Relaxed surfaces of TaPdCu2Te4 (P-42m)

Miller indices refer to the conventional cell with roughly a = 5.9 Å, c = 5.8 Å. A slab's termination, or an adsorbate's site, needn't be the most stable one. Unless it was free, the lattice is the bulk crystal's, which may come from another functional.

A (001) slab (12 Cu, 6 Pd, 6 Ta and 24 Te atoms), relaxed in r2SCAN:
48
Lattice="5.9725 0 0 0 11.9451 0 0 0 33.1322" pbc="T T F"
Pd 0 0 7.8
Te 1.604 1.616 9.028
Te 4.45 4.462 8.968
Te 1.522 7.483 8.968
Te 4.369 10.329 9.028
Ta 0 0 10.492
Cu 2.986 0 10.492
Cu 5.949 2.997 10.487
Ta 0 5.973 10.475
Cu 2.986 5.973 10.48
Cu 0.024 8.948 10.487
Te 4.416 1.544 12.008
Te 1.537 4.424 11.998
Te 4.435 7.521 11.998
Te 1.557 10.401 12.008
Pd 0 0 13.525
Pd 0 5.973 13.529
Te 1.55 1.54 15.075
Te 4.423 4.415 15.053
Te 1.55 7.53 15.053
Te 4.423 10.405 15.075
Ta 0 5.973 16.548
Cu 2.986 5.973 16.548
Ta 0 0 16.584
Cu 2.986 0 16.584
Cu 5.971 2.986 16.566
Cu 0.001 8.959 16.566
Te 4.423 1.558 18.08
Te 1.55 4.433 18.058
Te 4.423 7.512 18.058
Te 1.55 10.387 18.08
Pd 0 0 19.603
Pd 0 5.973 19.607
Te 1.537 1.548 21.134
Te 4.416 4.429 21.124
Te 1.557 7.516 21.124
Te 4.435 10.397 21.134
Cu 5.949 2.975 22.645
Ta 0 5.973 22.64
Cu 2.986 5.973 22.64
Cu 0.024 8.97 22.645
Ta 0 0 22.657
Cu 2.986 0 22.652
Te 1.604 4.357 24.104
Te 4.369 7.588 24.104
Te 4.45 1.51 24.164
Te 1.522 10.435 24.164
Pd 0 5.973 25.333

A (201) slab (8 Cu, 4 Pd, 4 Ta and 16 Te atoms), relaxed in r2SCAN with the first 15 atoms held:
32
Lattice="5.9725 0 0 0 13.5429 0 0 0 27.0444" pbc="T T F"
Te 4.424 10.305 11.454
Te 1.549 3.485 11.554
Cu 0 1.504 12.182
Ta 0 8.275 12.182
Cu 2.986 8.275 12.182
Te 1.549 13.065 12.81
Te 4.424 6.245 12.91
Pd 0 11.002 13.522
Te 4.424 2.217 14.135
Te 1.549 8.94 14.234
Ta 0 0.187 14.862
Cu 2.986 0.187 14.862
Cu 0 6.958 14.862
Te 1.549 4.977 15.491
Te 4.424 11.699 15.59
Te 1.595 1.571 7.742
Te 4.537 4.671 8.664
Ta 0.012 2.68 9.539
Cu 3.034 2.787 9.492
Cu 0.081 9.445 9.814
Te 1.593 7.526 10.094
Te 4.522 0.566 10.239
Pd 1.713 0.57 10.28
Pd 5.915 5.518 10.801
Pd 5.945 2.904 16.2
Te 1.611 0.92 16.945
Te 4.484 7.684 16.857
Cu 0.07 12.567 17.236
Cu 3.017 5.648 17.565
Ta 0.049 5.676 17.565
Te 4.51 3.666 18.311
Te 1.558 6.29 19.569

A (102) slab (8 Cu, 4 Pd, 4 Ta and 16 Te atoms), relaxed in r2SCAN with the first 16 atoms held:
32
Lattice="5.9725 0 0 0 13.4022 0 0 0 27.7736" pbc="T T F"
Te 1.549 10.135 11.531
Te 4.424 3.451 11.563
Ta 0 5.512 12.199
Cu 2.986 5.512 12.199
Pd 0 12.213 12.199
Te 4.424 7.573 12.834
Te 1.549 0.888 12.867
Cu 0 2.85 13.553
Te 1.549 4.812 14.239
Te 4.424 11.53 14.271
Ta 0 0.189 14.907
Cu 2.986 0.189 14.907
Pd 0 6.89 14.907
Te 4.424 2.25 15.543
Te 1.549 8.967 15.575
Cu 0 10.929 16.261
Te 1.545 11.526 7.477
Te 4.483 8.778 8.811
Ta 0.042 10.809 9.449
Cu 3.007 10.814 9.452
Te 4.482 12.838 10.108
Te 1.52 6.184 10.176
Cu 0 8.167 10.831
Te 4.371 6.139 16.904
Te 1.624 12.807 16.945
Pd 0.052 1.397 17.359
Cu 2.98 8.226 17.616
Ta 5.971 8.249 17.615
Te 4.341 10.348 18.201
Cu 5.954 5.897 18.778
Te 1.72 7.359 19.713
Pd 5.921 9.245 19.974
